Relaxed point defects in Cs2LiSbBr6 (Fm-3m)

Each is one defect in a periodic cell, named by the atoms that it adds and removes. Nearby atoms may have rearranged, and its site needn't be the most stable one. Unless it was free, the lattice is the bulk crystal's, which may come from another functional.

Sb in place of one Cs atom (Br30Cs9Li5Sb6, charge +1, atomic moments summing to 0.5 μB), relaxed in r2SCAN+rVV10:
50
Lattice="0 10.9873 0 -10.9873 5.4936 -5.4936 -5.4936 5.4936 10.9873" pbc="T T T"
Cs -8.433 13.782 -2.763
Sb -7.575 9.127 -2.712
Br -11.136 10.874 -2.71
Br -10.956 16.493 -2.739
Br -5.768 8.361 -0.833
Br -8.154 10.924 -0.312
Sb -5.53 5.351 -0.061
Br -2.733 5.567 -0.084
Li -5.397 10.947 -0.094
Br -11.019 13.717 -0.054
Li -10.952 16.548 -0.094
Br -2.798 10.882 0.023
Sb -11.059 10.976 0.044
Br -8.295 5.351 0.103
Li -0.077 5.457 0.052
Br -13.754 10.999 0.064
Br -11.046 8.152 0.237
Br -5.408 13.754 0.384
Cs -8.221 8.231 2.637
Br -5.591 10.779 2.593
Br -5.413 5.757 2.724
Cs -2.669 8.246 2.744
Cs -8.217 13.692 2.749
Cs -13.85 19.209 2.655
Cs -2.628 2.669 2.791
Cs -13.841 13.652 2.766
Br -11.154 16.127 2.822
Br -10.901 11.215 2.864
Br -11.006 8.209 5.026
Br -5.45 13.784 5.299
Li -5.498 5.487 5.403
Br -13.696 10.861 5.377
Br -2.747 10.91 5.419
Sb -5.499 10.967 5.427
Br -8.251 16.403 5.377
Br -5.539 8.206 5.507
Sb -10.951 16.614 5.515
Br -16.449 19.131 5.492
Sb -16.451 21.949 5.489
Li -11.042 11.015 5.636
Br -8.335 11.084 5.564
Br -13.846 16.365 5.84
Br -11.349 13.644 6.378
Br -5.548 5.451 8.148
Br -11.005 10.369 8.221
Br -5.355 11.023 8.209
Cs -8.041 13.734 8.222
Cs -7.962 8.345 8.257
Br -10.749 17.204 8.259
Br -5.487 8.24 10.965

Sb in place of one Li atom (Br30Cs10Li4Sb6, charge +2), loosely relaxed in r2SCAN+rVV10:
50
Lattice="0 10.9873 0 -10.9873 5.4936 -5.4936 -5.4936 5.4936 10.9873" pbc="T T T"
Li -10.99 10.984 -5.344
Br -5.571 5.489 -2.773
Cs -8.342 8.201 -2.802
Br -10.99 10.99 -2.753
Cs -8.338 13.774 -2.803
Br -5.636 10.991 -2.727
Br -10.988 16.476 -2.75
Br -2.767 10.975 -0.153
Li -10.984 16.483 -0.159
Br -2.727 5.504 -0.073
Sb -5.494 5.49 -0.007
Br -10.983 8.206 0.049
Br -5.514 8.243 -0.009
Sb -5.496 10.99 -0.004
Br -5.478 13.727 0.003
Br -13.674 16.482 0.025
Br -8.263 5.484 0.063
Sb -11.132 10.988 0.059
Br -10.997 13.768 0.051
Br -8.222 11 0.151
Br -5.352 10.977 2.721
Cs -13.738 13.737 2.743
Br -11.039 16.481 2.709
Cs -13.732 19.225 2.743
Cs -2.65 2.783 2.794
Br -5.416 5.499 2.763
Cs -8.29 8.208 2.843
Cs -2.649 8.201 2.792
Br -10.999 10.985 2.796
Cs -8.289 13.766 2.843
Sb -11.044 16.479 5.348
Sb -16.337 10.986 5.428
Br -13.704 10.993 5.439
Li -5.636 5.499 5.484
Br -2.783 5.489 5.539
Br -5.446 8.205 5.489
Br -11.034 8.275 5.49
Li -10.846 10.985 5.495
Br -8.249 10.992 5.497
Br -11.035 13.699 5.492
Br -5.446 13.77 5.486
Br -13.795 16.479 5.462
Br -8.232 16.478 5.48
Sb -5.437 10.989 5.63
Cs -8.193 8.275 8.137
Cs -8.192 13.704 8.135
Br -5.487 5.497 8.182
Br -5.443 10.988 8.27
Br -5.501 8.274 10.931
Br -5.487 13.7 10.926

Sb in place of one Li atom (Br30Cs10Li4Sb6, charge +1, atomic moments summing to 0.5 μB), relaxed in r2SCAN+rVV10:
50
Lattice="0 10.9873 0 -10.9873 5.4936 -5.4936 -5.4936 5.4936 10.9873" pbc="T T T"
Cs -8.294 8.216 -2.794
Br -10.956 10.985 -2.795
Cs -8.297 13.752 -2.795
Br -11.025 16.484 -2.729
Br -8.26 5.505 -0.062
Sb -5.503 10.989 -0.056
Br -2.751 11.013 -0.138
Li -10.979 16.483 -0.077
Sb -5.502 5.498 -0.007
Br -2.729 5.473 0.032
Li -0.022 5.487 0.031
Br -11.027 8.216 -0.016
Sb -11.135 10.985 0
Br -10.998 13.755 -0.021
Br -13.701 16.473 0.027
Br -8.251 10.961 0.086
Br -5.426 8.259 0.214
Br -5.46 13.72 0.222
Br -10.925 16.474 2.529
Cs -13.731 13.786 2.729
Cs -13.729 19.177 2.734
Cs -2.687 2.773 2.797
Br -5.519 5.501 2.777
Cs -8.305 8.198 2.827
Cs -2.679 8.221 2.803
Br -11.065 10.986 2.76
Cs -8.304 13.769 2.828
Br -5.472 10.994 2.852
Sb -11.02 16.476 5.336
Br -13.776 16.49 5.43
Li -5.607 5.499 5.459
Br -2.807 5.504 5.45
Br -5.473 8.202 5.513
Br -11.016 8.282 5.462
Sb -16.344 10.986 5.461
Br -13.69 10.975 5.518
Li -10.886 10.981 5.49
Br -8.286 10.997 5.461
Br -11.032 13.686 5.463
Br -16.435 13.757 5.482
Br -5.458 13.776 5.516
Br -8.21 16.468 5.516
Br -16.466 19.207 5.492
Sb -5.469 10.992 5.607
Br -11.041 16.48 8.083
Br -5.416 5.494 8.198
Cs -8.179 8.285 8.159
Br -10.967 10.979 8.206
Cs -8.19 13.696 8.163
Br -5.539 11 8.39
